Relaxed point defects in LuYLi2Te4 (P2/m)

Each is one defect in a periodic cell, named by the atoms that it adds and removes. Nearby atoms may have rearranged, and its site needn't be the most stable one. Unless it was free, the lattice is the bulk crystal's, which may come from another functional.

Te in place of one Y atom (Li16Lu8Te33Y7, charge -3), loosely relaxed in r2SCAN+rVV10:
64
Lattice="1.3554 8.6057 -7.2823 1.3554 -8.6057 -7.2823 -14.2321 0 0.0413" pbc="T T T"
Lu -11.421 0.016 -14.496
Te -6.3 0.031 -13.641
Y -1.232 -0.019 -12.567
Li -8.504 2.135 -12.595
Li -8.525 -2.013 -12.486
Te -10.256 0.093 -11.85
Te -3.14 -2.203 -11.812
Te -3.169 2.163 -11.787
Li -12.017 -1.892 -11.489
Li -12.144 2.059 -10.904
Li -5.094 -4.314 -10.84
Li -5.22 0.039 -10.804
Li -5.211 4.214 -10.84
Te -6.781 -2.217 -10.111
Te -0.106 -4.486 -9.968
Te -6.997 2.142 -10.05
Te 0.159 4.314 -9.99
Te 0.065 0.069 -9.946
Li -1.691 -2.144 -9.18
Li -1.675 2.214 -9.203
Y -8.906 4.223 -9.174
Y -8.98 -3.933 -9.048
Te -11.739 -2.54 -8.92
Te -3.749 0.025 -8.21
Te -10.968 2.273 -8.198
Te -3.777 4.371 -8.206
Te -10.924 -6.403 -8.14
Te -3.79 -4.283 -8.129
Te -10.892 6.474 -8.136
Te -9.604 -1.132 -7.674
Lu -5.711 2.202 -7.411
Lu -5.754 -6.406 -7.28
Lu -5.749 -2.079 -7.342
Lu -12.51 -0.108 -7.328
Lu -5.763 6.466 -7.259
Lu 1.23 -4.437 -7.229
Lu -12.825 4.3 -7.218
Te -0.622 6.475 -6.528
Te -0.655 -6.529 -6.42
Te -0.548 -2.132 -6.408
Te -0.517 2.124 -6.447
Te -7.635 4.316 -6.405
Te -7.6 -4.272 -6.32
Te -7.402 0.152 -6.127
Li -9.789 2.19 -5.475
Y -2.531 0.014 -5.387
Y -2.521 4.259 -5.41
Y -2.56 -4.273 -5.34
Li -9.925 -2.085 -5.107
Te -11.629 -4.223 -4.613
Te -4.521 2.158 -4.553
Te -11.54 4.291 -4.601
Te -4.494 -2.133 -4.517
Te -11.686 0.107 -4.493
Li 0.659 2.237 -3.655
Li 0.663 -2.138 -3.63
Li -6.491 0.084 -3.439
Te -8.351 -2.103 -2.733
Te -1.202 0.008 -2.717
Te -8.42 2.27 -2.679
Li -2.971 -2.147 -2.043
Y -10.296 0.072 -1.853
Li -3.177 1.984 -1.937
Te -5.187 0.015 -0.865

Li in place of one Te atom (Li17Lu8Te31Y8, charge +3), loosely relaxed in r2SCAN+rVV10:
64
Lattice="1.3554 8.6057 -7.2823 1.3554 -8.6057 -7.2823 -14.2321 0 0.0413" pbc="T T T"
Te -6.352 -0.002 -13.643
Y -1.317 -0.005 -12.565
Te -3.198 -2.201 -11.772
Te -3.198 2.19 -11.772
Li 1.93 0.016 -11.501
Li -5.087 -0.005 -10.975
Li 2.015 3.035 -10.866
Li -12.204 -3.016 -10.806
Te -7.055 -2.091 -10.052
Te -7.045 2.087 -10.052
Te 0.024 -4.496 -9.876
Te 0.012 4.496 -9.877
Te -0.1 -0.006 -9.846
Y -8.902 -4.327 -9.178
Li -1.72 -2.271 -9.152
Li -1.717 2.26 -9.152
Y -8.897 4.317 -9.181
Y -8.811 0.002 -8.812
Te -10.996 -2.115 -8.388
Te -10.999 2.113 -8.401
Te -3.833 -0.007 -8.293
Te -3.762 -4.359 -8.166
Te -3.76 4.354 -8.164
Te -10.895 -6.508 -8.037
Te -10.891 6.5 -8.037
Lu -5.755 -6.454 -7.257
Lu -5.664 -2.193 -7.329
Lu 1.346 0 -7.284
Lu -5.658 2.182 -7.324
Lu -12.835 4.301 -7.251
Lu -5.76 6.448 -7.255
Lu -12.831 -4.307 -7.25
Te -7.648 -4.247 -6.394
Te -0.54 -2.189 -6.391
Te -0.542 2.18 -6.388
Te -7.648 4.238 -6.398
Te -7.556 -0.004 -6.209
Te -0.331 -6.579 -6.108
Te -0.323 6.582 -6.1
Y -2.611 -0.006 -5.551
Li -9.448 -6.168 -5.495
Li -9.471 6.114 -5.483
Li -9.696 -2.079 -5.366
Li -9.703 2.063 -5.358
Y -2.554 -4.31 -5.344
Y -2.544 4.31 -5.343
Te -11.473 -4.208 -4.634
Te -4.51 -2.15 -4.564
Te -11.584 -0.006 -4.609
Te -4.501 2.145 -4.557
Te -11.484 4.19 -4.631
Li -13.488 -2.115 -3.654
Li -6.411 -4.279 -3.618
Li -13.49 2.103 -3.645
Li -6.411 4.274 -3.619
Li -6.34 0.002 -3.486
Te -1.326 -0.002 -2.848
Te -8.284 -2.158 -2.742
Te -8.284 2.154 -2.742
Li -3.23 -2.055 -1.919
Y -10.237 -0.001 -1.929
Li -3.21 2.05 -1.886
Te -5.127 -0.004 -0.84
Lu -0.086 -0.002 -0.411

Lu in place of one Te atom (Li16Lu9Te31Y8, charge +3, atomic moments summing to 0.9 μB), loosely relaxed in r2SCAN+rVV10:
64
Lattice="1.3554 8.6057 -7.2823 1.3554 -8.6057 -7.2823 -14.2321 0 0.0413" pbc="T T T"
Te -6.344 0.041 -13.616
Y -1.246 0.016 -12.692
Te -3.128 -2.14 -11.766
Te -3.129 2.174 -11.776
Lu -11.355 -0.982 -11.736
Li -5.079 0.041 -10.951
Li -12.23 2.545 -10.704
Li 1.599 -2.866 -10.112
Te -7.01 -2.069 -10.073
Te 0.522 -0.206 -10.141
Te -7.008 2.2 -10.068
Te 0.089 4.379 -9.982
Te -0.122 -4.665 -9.823
Y -8.869 -4.243 -9.135
Li -1.798 -2.367 -9.143
Li -1.882 2.428 -9.114
Y -8.911 4.376 -9.129
Y -8.854 0.082 -9.012
Te -3.804 0.019 -8.317
Te -3.812 -4.335 -8.195
Te -3.811 4.378 -8.167
Te -10.874 -6.393 -8.107
Te -10.887 -2.119 -8.09
Te -10.9 2.222 -8.068
Te -10.898 6.544 -7.983
Lu 1.35 4.337 -7.365
Lu -5.761 -6.424 -7.255
Lu -5.688 -2.146 -7.334
Lu -5.678 2.172 -7.327
Lu -12.865 -4.328 -7.163
Lu -12.82 0.029 -7.187
Lu -5.769 6.482 -7.236
Te -0.55 -2.137 -6.481
Te -0.55 2.175 -6.478
Te -0.528 6.539 -6.479
Te -7.649 -4.231 -6.365
Te -7.609 0.005 -6.33
Te -7.639 4.266 -6.35
Te -0.389 -6.533 -6.195
Y -2.619 0.007 -5.57
Li -9.557 -6.148 -5.45
Li -9.331 6.296 -5.5
Y -2.54 -4.296 -5.424
Li -9.582 1.954 -5.403
Y -2.563 4.292 -5.367
Li -9.79 -2.103 -5.26
Te -4.506 -2.148 -4.578
Te -4.523 2.141 -4.57
Te -11.594 -4.283 -4.526
Te -11.629 0.084 -4.526
Te -11.839 4.767 -4.473
Li -13.53 -2.138 -3.663
Li 0.555 2.073 -3.674
Li -6.401 -4.254 -3.633
Li -6.368 0.004 -3.596
Li -6.38 4.31 -3.629
Te -1.333 -0.079 -2.917
Te -8.327 2.204 -2.764
Te -8.307 -2.112 -2.73
Li -3.187 -2.132 -1.983
Y -10.236 0.039 -1.881
Li -3.286 1.912 -1.889
Te -5.195 0.007 -0.884
Lu -0.057 0.124 -0.444

Lu in place of one Te atom (Li16Lu9Te31Y8, charge +5), loosely relaxed in r2SCAN+rVV10:
64
Lattice="1.3554 8.6057 -7.2823 1.3554 -8.6057 -7.2823 -14.2321 0 0.0413" pbc="T T T"
Te -6.225 0.133 -13.7
Y -1.252 0.085 -12.558
Te -3.175 -2.129 -11.784
Te -3.185 2.254 -11.805
Lu -10.291 -2.096 -11.713
Li -5.018 0.111 -11.034
Li 1.779 2.483 -10.811
Li 0.89 -2.114 -10.349
Te -7.48 -2.004 -10.32
Te -7.071 2.123 -10.063
Te -0.014 -4.522 -9.883
Te -0.029 0.283 -9.87
Te 0.085 4.53 -9.929
Y -8.909 4.337 -9.167
Y -8.934 -4.447 -9.082
Li -1.93 -2.182 -9.112
Li -1.794 2.373 -9.141
Te -11.097 -2.07 -8.666
Y -8.887 0.153 -8.739
Te -3.868 -0.021 -8.331
Te -3.824 -4.257 -8.25
Te -10.983 2.205 -8.205
Te -3.713 4.367 -8.17
Te -10.936 -6.514 -7.982
Te -10.852 6.59 -7.485
Lu -5.642 2.191 -7.36
Lu -5.659 -6.398 -7.311
Lu 1.34 -4.305 -7.28
Lu -5.708 -2.145 -7.328
Lu 1.317 0.05 -7.256
Lu 1.282 4.294 -7.335
Lu -5.652 6.487 -7.293
Te -0.571 -2.132 -6.488
Te -7.66 -4.212 -6.411
Te -0.593 2.192 -6.375
Te -7.587 4.225 -6.409
Te -0.5 -6.467 -6.293
Te -7.555 -0.004 -6.215
Te -0.197 6.604 -5.867
Li -8.658 6.476 -5.739
Y -2.611 0.009 -5.542
Li -9.548 -6.056 -5.436
Y -2.555 -4.263 -5.401
Li -9.609 1.938 -5.39
Y -2.572 4.302 -5.308
Li -9.734 -2.213 -5.21
Te -11.633 -4.27 -4.558
Te -4.545 -2.13 -4.603
Te -11.601 -0.132 -4.585
Te -4.512 2.131 -4.568
Te -11.64 3.741 -4.541
Li 0.654 -2.158 -3.861
Li -6.31 4.208 -3.743
Li -6.4 -4.26 -3.6
Li 0.5 1.995 -3.605
Li -6.327 0.013 -3.476
Te -1.329 -0.097 -2.82
Te -8.299 2.16 -2.761
Te -8.305 -2.144 -2.728
Li -3.295 -2.103 -1.997
Y -10.255 0.005 -1.912
Li -3.217 2.073 -1.853
Te -5.064 0.019 -0.852
Lu -0.198 0.087 -0.33

Lu in place of one Te atom (Li16Lu9Te31Y8, charge +4, atomic moments summing to 0.5 μB), loosely relaxed in r2SCAN+rVV10:
64
Lattice="1.3554 8.6057 -7.2823 1.3554 -8.6057 -7.2823 -14.2321 0 0.0413" pbc="T T T"
Te -6.361 0.043 -13.601
Y -1.276 0.023 -12.662
Lu -11.518 -0.964 -11.951
Te -3.127 -2.156 -11.75
Te -3.138 2.182 -11.775
Li -5.078 0.052 -10.968
Li 1.98 2.573 -10.741
Te -7.048 -2.016 -10.064
Te 0.542 -0.208 -10.149
Li 1.653 -2.825 -10.05
Te -7.067 2.141 -10.042
Te 0.077 4.381 -9.981
Te -0.075 -4.662 -9.81
Y -8.863 -4.247 -9.144
Li -1.793 -2.397 -9.139
Li -1.886 2.431 -9.109
Y -8.909 4.372 -9.119
Y -8.794 0.059 -8.779
Te -3.799 0.032 -8.36
Te -3.8 -4.349 -8.204
Te -3.795 4.378 -8.157
Te -10.857 -6.387 -8.136
Te -10.912 2.184 -8.086
Te -10.865 -2.115 -8.011
Te -10.909 6.57 -8
Lu -5.659 -2.162 -7.355
Lu 1.35 4.344 -7.37
Lu -5.683 2.201 -7.337
Lu -5.761 -6.427 -7.243
Lu -12.847 0.012 -7.172
Lu -5.771 6.472 -7.212
Lu -12.847 -4.358 -7.141
Te -0.615 6.54 -6.598
Te -0.547 -2.161 -6.497
Te -0.545 2.185 -6.475
Te -7.632 -4.222 -6.37
Te -7.658 4.272 -6.328
Te -0.355 -6.591 -6.166
Te -7.523 0.004 -6.22
Y -2.63 0.006 -5.618
Li -9.52 -6.124 -5.486
Li -9.345 6.322 -5.527
Y -2.538 -4.321 -5.42
Li -9.564 1.937 -5.394
Y -2.555 4.288 -5.323
Li -9.789 -2.129 -5.222
Te -4.5 -2.164 -4.61
Te -4.518 2.14 -4.585
Te -11.587 -4.312 -4.51
Te -11.633 0.083 -4.529
Te -11.848 4.853 -4.474
Li -13.52 -2.154 -3.681
Li 0.572 2.095 -3.707
Li -6.417 -4.27 -3.621
Li -6.384 4.312 -3.631
Li -6.341 0.008 -3.526
Te -1.358 -0.092 -2.97
Te -8.322 2.217 -2.756
Te -8.297 -2.122 -2.711
Li -3.241 -2.137 -2.035
Y -10.222 0.043 -1.887
Li -3.283 1.919 -1.893
Te -5.189 0.012 -0.877
Lu -0.04 0.17 -0.551

Y in place of one Te atom (Li16Lu8Te31Y9, charge +3), loosely relaxed in r2SCAN+rVV10:
64
Lattice="1.3554 8.6057 -7.2823 1.3554 -8.6057 -7.2823 -14.2321 0 0.0413" pbc="T T T"
Te -6.344 0.023 -13.626
Y -1.245 -0.013 -12.692
Y -11.244 -0.558 -11.868
Te -3.138 -2.156 -11.767
Te -3.13 2.153 -11.787
Li -5.096 0.036 -10.961
Li 1.904 2.594 -10.612
Li 1.706 -2.667 -10.089
Te -7.002 -2.079 -10.063
Te 0.522 -0.111 -10.123
Te -7.047 2.141 -10.058
Te -0.02 -4.581 -9.876
Te 0.055 4.417 -9.948
Y -8.889 -4.258 -9.151
Li -1.786 -2.382 -9.152
Li -1.842 2.374 -9.141
Y -8.909 4.335 -9.123
Y -8.885 0.026 -8.932
Te -3.811 0.014 -8.358
Te -3.784 -4.352 -8.195
Te -3.814 4.351 -8.195
Te -10.889 -6.427 -8.118
Te -10.911 2.21 -8.008
Te -10.912 6.545 -8.044
Te -10.863 -2.173 -7.905
Lu -5.756 -6.438 -7.264
Lu -5.688 -2.16 -7.338
Lu -5.7 2.16 -7.334
Lu 1.346 4.372 -7.294
Lu -12.859 -4.34 -7.182
Lu -12.829 0.001 -7.17
Lu -5.757 6.459 -7.25
Te -0.554 -2.159 -6.479
Te -0.542 2.168 -6.47
Te -0.545 6.556 -6.47
Te -7.638 -4.247 -6.389
Te -7.635 4.262 -6.353
Te -7.565 -0.02 -6.312
Te -0.319 -6.614 -6.172
Y -2.643 0.003 -5.626
Li -9.502 -6.168 -5.477
Li -9.346 6.299 -5.503
Y -2.532 -4.313 -5.401
Li -9.559 1.858 -5.389
Y -2.546 4.305 -5.391
Li -9.894 -2.196 -5.166
Te -4.497 -2.171 -4.588
Te -4.511 2.158 -4.582
Te -11.629 -4.428 -4.491
Te -11.663 0.072 -4.497
Te -11.797 5.018 -4.447
Li -6.419 -4.285 -3.652
Li -13.534 -2.19 -3.673
Li 0.518 2.06 -3.706
Li -6.349 0.002 -3.595
Li -6.388 4.299 -3.632
Te -1.407 -0.062 -2.982
Te -8.328 2.203 -2.776
Te -8.308 -2.139 -2.743
Li -3.239 -2.114 -1.941
Y -10.228 0.032 -1.888
Li -3.264 1.996 -1.918
Te -5.199 0.006 -0.893
Lu -0.095 0.08 -0.594

Y in place of one Te atom (Li16Lu8Te31Y9, charge +5), loosely relaxed in r2SCAN+rVV10:
64
Lattice="1.3554 8.6057 -7.2823 1.3554 -8.6057 -7.2823 -14.2321 0 0.0413" pbc="T T T"
Te -6.23 0.126 -13.694
Y -1.26 0.086 -12.56
Te -3.178 -2.129 -11.786
Te -3.185 2.254 -11.803
Y -10.294 -2.022 -11.704
Li -5.016 0.112 -11.035
Li 1.789 2.49 -10.815
Li 0.883 -2.123 -10.342
Te -7.434 -2.008 -10.272
Te -7.075 2.115 -10.06
Te -0.01 -4.53 -9.881
Te -0.006 0.287 -9.89
Te 0.084 4.524 -9.936
Y -8.912 4.338 -9.169
Y -8.933 -4.447 -9.07
Li -1.938 -2.185 -9.11
Li -1.79 2.362 -9.14
Y -8.879 0.146 -8.704
Te -11.092 -2.075 -8.616
Te -3.822 -4.26 -8.252
Te -3.865 -0.018 -8.335
Te -10.975 2.201 -8.2
Te -3.717 4.368 -8.177
Te -10.938 -6.519 -7.98
Te -10.85 6.585 -7.52
Lu -5.638 2.188 -7.361
Lu -5.664 -6.4 -7.309
Lu 1.341 -4.305 -7.277
Lu -5.703 -2.144 -7.338
Lu 1.313 0.052 -7.258
Lu 1.285 4.288 -7.344
Lu -5.658 6.485 -7.293
Te -0.578 -2.132 -6.492
Te -7.656 -4.212 -6.404
Te -0.596 2.192 -6.374
Te -7.584 4.221 -6.415
Te -0.5 -6.467 -6.298
Te -7.543 -0.001 -6.195
Te -0.238 6.59 -5.903
Li -8.646 6.465 -5.72
Y -2.621 0.01 -5.555
Li -9.548 -6.043 -5.432
Y -2.559 -4.262 -5.405
Li -9.609 1.943 -5.389
Y -2.582 4.3 -5.308
Li -9.738 -2.211 -5.214
Te -11.634 -4.271 -4.556
Te -4.54 -2.131 -4.613
Te -11.602 -0.131 -4.584
Te -4.511 2.132 -4.573
Te -11.631 3.768 -4.538
Li 0.653 -2.159 -3.858
Li -6.316 4.208 -3.741
Li -6.4 -4.26 -3.604
Li 0.506 1.999 -3.612
Li -6.321 0.007 -3.472
Te -1.334 -0.094 -2.841
Te -8.3 2.159 -2.764
Te -8.306 -2.148 -2.733
Li -3.298 -2.107 -2.001
Y -10.25 0.004 -1.913
Li -3.219 2.065 -1.849
Te -5.067 0.014 -0.854
Lu -0.211 0.084 -0.356

Y in place of one Te atom (Li16Lu8Te31Y9, charge +4, atomic moments summing to 0.5 μB), loosely relaxed in r2SCAN+rVV10:
64
Lattice="1.3554 8.6057 -7.2823 1.3554 -8.6057 -7.2823 -14.2321 0 0.0413" pbc="T T T"
Te -6.21 0.11 -13.676
Y -1.246 0.072 -12.576
Te -3.162 -2.138 -11.782
Te -3.167 2.239 -11.795
Y -10.267 -1.882 -11.653
Li -5.033 0.101 -10.999
Li 1.817 2.468 -10.776
Li 0.939 -2.172 -10.332
Te -7.331 -2.088 -10.233
Te -7.046 2.177 -10.084
Te -0.033 -4.545 -9.88
Te 0.008 0.237 -9.879
Te 0.087 4.516 -9.919
Li -1.766 2.348 -9.151
Y -8.941 -4.443 -9.083
Li -1.895 -2.142 -9.121
Y -8.918 4.352 -9.15
Y -8.921 0.161 -8.927
Te -11.081 -2.118 -8.567
Te -3.87 -0.023 -8.325
Te -3.814 -4.256 -8.235
Te -10.979 2.219 -8.167
Te -3.737 4.346 -8.176
Te -10.929 -6.525 -7.943
Te -10.855 6.599 -7.514
Lu -5.773 -2.136 -7.392
Lu -5.667 2.146 -7.356
Lu -5.645 -6.406 -7.312
Lu 1.355 -4.303 -7.277
Lu 1.311 4.295 -7.296
Lu -5.648 6.474 -7.291
Lu -12.88 0.035 -7.204
Te -0.577 -2.136 -6.481
Te -7.653 -4.246 -6.403
Te -0.587 2.18 -6.39
Te -7.573 4.217 -6.407
Te -0.495 -6.464 -6.277
Te -7.621 -0.01 -6.32
Te -0.223 6.59 -5.893
Li -8.649 6.448 -5.701
Y -2.639 -0.001 -5.567
Li -9.581 -6.05 -5.394
Y -2.562 -4.257 -5.399
Li -9.632 1.944 -5.363
Y -2.589 4.287 -5.333
Li -9.724 -2.179 -5.242
Te -4.564 -2.136 -4.64
Te -4.528 2.127 -4.57
Te -11.645 -4.247 -4.533
Te -11.62 -0.103 -4.542
Te -11.633 3.847 -4.511
Li 0.637 -2.159 -3.842
Li -6.361 4.236 -3.681
Li -6.403 -4.255 -3.618
Li -6.355 -0.007 -3.564
Li 0.529 2.045 -3.629
Te -1.339 -0.075 -2.861
Te -8.297 2.141 -2.754
Te -8.316 -2.134 -2.726
Li -3.307 -2.126 -2.05
Y -10.248 0.015 -1.887
Li -3.258 2.072 -1.885
Te -5.067 0.003 -0.867
Lu -0.202 0.093 -0.354

Li in place of one Lu atom (Li33Lu15Te64Y16, charge -2), relaxed in r2SCAN+rVV10:
128
Lattice="-12.8767 -8.6057 -7.241 12.8767 -8.6057 7.241 -2.7107 -8.6057 14.5645" pbc="T T T"
Li -9.92 -10.713 -5.364
Li -6.452 -8.603 -3.62
Te -8.339 -10.766 -2.753
Te -8.339 -6.442 -2.753
Y -10.325 -8.604 -1.966
Te -5.203 -12.898 -0.886
Te -5.19 -8.604 -0.882
Li 0.001 -17.201 0
Lu -7.109 -15.062 0.027
Lu -0.002 -12.974 -0.002
Lu -7.128 -10.754 0.021
Lu -0.002 -8.605 -0.001
Lu -0.002 -4.234 -0.001
Te -1.953 -15.032 0.883
Te -9.057 -12.914 0.917
Te -1.934 -10.75 0.876
Te -9.061 -8.604 0.897
Te -1.932 -6.458 0.875
Te -1.953 -2.178 0.881
Y -3.86 -17.211 1.878
Li -11.201 -15.056 1.943
Li 2.949 -15.103 1.885
Y -3.915 -12.935 1.909
Li 3.037 -10.756 1.88
Y -3.938 -8.603 1.922
Li 3.037 -6.451 1.88
Te 1.214 -17.211 2.682
Te 1.233 -12.88 2.696
Te 1.231 -8.604 2.692
Te 1.232 -4.328 2.696
Te -5.881 -15.079 2.781
Te -5.888 -10.76 2.784
Li -0.65 -19.306 3.575
Li -0.647 -15.112 3.574
Li 6.436 -12.906 3.618
Li -0.687 -10.759 3.636
Li -0.687 -6.445 3.635
Li 6.436 -4.301 3.618
Li -7.795 -12.933 3.66
Te -9.711 -15.078 4.54
Te -9.703 -10.761 4.534
Te 4.53 -10.752 4.495
Te 4.531 -6.456 4.496
Te -2.605 -17.208 4.602
Te -2.589 -12.902 4.597
Te -2.582 -8.602 4.591
Te -2.589 -4.304 4.597
Y 2.577 -12.912 5.348
Y 2.577 -4.296 5.348
Li -4.39 -15.056 5.377
Y -11.675 -12.934 5.413
Li -4.394 -10.756 5.388
Y 2.579 -8.604 5.355
Li -4.396 -6.449 5.39
Te 0.58 -19.363 6.408
Te -6.537 -17.211 6.407
Te 0.581 -15.056 6.409
Te -6.535 -12.914 6.405
Te 7.674 -12.918 6.354
Te 0.583 -10.753 6.403
Te 7.679 -8.605 6.351
Te 0.583 -6.456 6.402
Lu -1.356 -17.21 7.271
Lu -8.482 -15.06 7.295
Lu 5.749 -15.061 7.262
Lu -1.355 -12.909 7.281
Lu -8.463 -10.753 7.298
Lu 5.769 -10.755 7.267
Lu -1.357 -8.604 7.292
Te -3.297 -19.358 8.16
Te -10.391 -17.211 8.211
Te -3.297 -15.061 8.16
Te -10.388 -12.897 8.206
Te 3.819 -12.901 8.158
Te -3.294 -10.759 8.151
Te 3.823 -8.605 8.155
Te -3.294 -6.45 8.153
Y 8.962 -12.879 9.149
Y -5.291 -21.518 9.215
Li 1.681 -19.361 9.169
Y -5.293 -17.209 9.207
Li 1.679 -15.059 9.17
Y -5.292 -12.901 9.215
Li 1.674 -10.756 9.184
Te -0.125 -21.507 9.966
Te -0.133 -17.21 9.971
Te 6.988 -15.052 10.025
Te -0.125 -12.911 9.964
Te 6.996 -10.736 10.022
Te -0.11 -8.602 9.96
Te -7.245 -19.358 10.066
Te -7.245 -15.061 10.066
Li -2.031 -19.367 10.926
Li 5.081 -17.209 10.9
Li -2.029 -15.052 10.925
Li 5.081 -12.881 10.901
Li 5.081 -8.604 10.901
Li -2.067 -10.698 10.977
Te 3.173 -15.052 11.776
Te 3.167 -10.736 11.779
Te -3.949 -21.485 11.865
Te -3.946 -17.209 11.869
Te -3.947 -12.933 11.864
Te -3.927 -8.602 11.879
Y 1.223 -17.21 12.639
Li 8.487 -10.755 12.618
Li -5.752 -19.361 12.681
Li -5.751 -15.055 12.68
Y 1.2 -12.878 12.652
Li -5.664 -10.706 12.676
Y 1.146 -8.605 12.685
Te 6.341 -12.9 13.646
Te -0.761 -23.637 13.68
Te -0.782 -19.356 13.685
Te 6.346 -17.21 13.661
Te -0.782 -15.064 13.685
Te -0.762 -10.783 13.678
Lu 4.414 -15.062 14.539
Lu 11.52 -12.907 14.523
Lu 4.394 -10.755 14.535
Te 2.476 -17.21 15.444
Te 2.488 -12.918 15.446
Y 7.611 -17.21 16.526
Te 5.624 -19.372 17.314
Te 5.623 -15.048 17.315
Li 3.736 -17.21 18.182
Li 10.808 -15.108 18.222
Li 7.203 -15.107 19.921

Li in place of one Y atom (Li33Lu16Te64Y15, charge -2), relaxed in r2SCAN+rVV10:
128
Lattice="-12.8767 -8.6057 -7.241 12.8767 -8.6057 7.241 -2.7107 -8.6057 14.5645" pbc="T T T"
Li -9.906 -10.688 -5.249
Li -6.514 -12.84 -3.561
Li -6.552 -8.606 -3.552
Te -8.342 -10.752 -2.76
Te -8.343 -6.46 -2.76
Y -10.285 -12.826 -1.887
Li -10.116 -8.607 -1.902
Te -5.188 -12.902 -0.858
Te -5.173 -8.606 -0.876
Lu -7.12 -15.049 0.014
Lu -14.191 -12.868 0.028
Lu -0.001 -12.913 0.009
Lu -7.184 -10.711 -0.013
Lu -0.005 -8.606 0.004
Lu -7.184 -6.501 -0.014
Lu -0.002 -4.299 0.009
Lu 0.049 -17.212 0.127
Te -1.949 -15.053 0.88
Te -9.055 -12.915 0.929
Te -1.942 -10.754 0.883
Te -9.07 -8.606 0.922
Te -1.941 -6.458 0.883
Te -1.949 -2.159 0.879
Y -3.938 -17.212 1.932
Li -11.199 -15.046 1.922
Y -3.951 -12.903 1.935
Li 3.04 -10.765 1.904
Y -3.961 -8.606 1.933
Li 3.04 -6.447 1.904
Li 2.969 -15.129 1.993
Te 1.224 -12.889 2.69
Te 1.232 -8.606 2.692
Te 1.225 -4.322 2.69
Te 1.222 -17.212 2.757
Te -5.899 -15.063 2.794
Te -5.897 -10.759 2.785
Li -7.83 -8.606 3.543
Li 6.42 -8.606 3.637
Li -0.61 -19.297 3.656
Li -0.61 -15.127 3.657
Li 6.362 -12.978 3.68
Li -7.798 -12.896 3.65
Li -0.681 -10.767 3.656
Li -0.681 -6.443 3.656
Te -9.699 -15.063 4.537
Te -9.699 -10.758 4.547
Te 4.516 -10.759 4.503
Te 4.517 -6.453 4.503
Te -2.624 -17.212 4.603
Te -2.598 -12.903 4.594
Te -2.588 -8.606 4.591
Te -2.598 -4.308 4.594
Li -4.388 -15.051 5.401
Y 2.591 -12.991 5.354
Y -11.65 -12.908 5.402
Li -4.394 -10.759 5.39
Y 2.574 -8.606 5.369
Li -4.394 -6.452 5.389
Te 0.578 -19.363 6.394
Te -6.549 -17.212 6.403
Te 0.578 -15.06 6.394
Te -6.542 -12.909 6.403
Te 7.688 -12.915 6.383
Te 0.582 -10.76 6.403
Te 7.689 -8.606 6.372
Te 0.583 -6.452 6.403
Lu -1.29 -17.211 7.251
Lu -8.477 -15.057 7.311
Lu -1.315 -12.949 7.269
Lu 5.757 -10.768 7.255
Lu -1.353 -8.606 7.282
Te -3.29 -19.355 8.167
Te -10.402 -17.212 8.192
Te -3.291 -15.068 8.167
Te -10.396 -12.899 8.197
Te 3.822 -12.902 8.169
Te -3.288 -10.757 8.169
Te 3.831 -8.606 8.169
Te -3.289 -6.454 8.169
Li 1.712 -19.306 9.092
Li 1.713 -15.119 9.091
Y -5.283 -21.514 9.206
Y -5.288 -17.212 9.202
Y -5.284 -12.91 9.206
Y 8.926 -12.915 9.175
Li 1.678 -10.771 9.162
Te -0.123 -21.512 9.986
Te -0.142 -17.212 9.99
Te 6.979 -15.059 10.025
Te -0.123 -12.911 9.986
Te 6.978 -10.755 10.034
Te -0.118 -8.606 9.975
Te -7.238 -19.362 10.065
Te -7.239 -15.062 10.066
Li -2.03 -19.364 10.917
Li -2.03 -15.059 10.916
Li 5.079 -12.921 10.891
Li -2.04 -10.752 10.933
Li 5.08 -8.606 10.903
Te 3.178 -15.06 11.788
Te 3.178 -10.755 11.778
Te -3.945 -21.504 11.88
Te -3.95 -17.212 11.88
Te -3.945 -12.919 11.88
Te -3.931 -8.606 11.908
Y 1.231 -17.211 12.636
Y 1.227 -12.91 12.643
Li 8.489 -10.766 12.642
Y 1.218 -8.606 12.645
Li -5.746 -23.668 12.681
Li -5.776 -19.364 12.683
Li -5.776 -15.059 12.683
Li -5.746 -10.755 12.68
Te 6.335 -12.908 13.644
Te -0.771 -23.66 13.693
Te -0.775 -19.361 13.691
Te 6.343 -17.212 13.658
Te -0.775 -15.063 13.691
Te -0.771 -10.764 13.693
Lu 4.413 -19.357 14.551
Lu 4.414 -15.066 14.551
Lu 4.399 -10.761 14.552
Te 2.472 -17.211 15.447
Te 2.48 -12.918 15.438
Y 7.603 -17.212 16.484
Te 5.63 -19.369 17.321
Te 5.63 -15.054 17.321
Li 10.836 -15.065 18.174
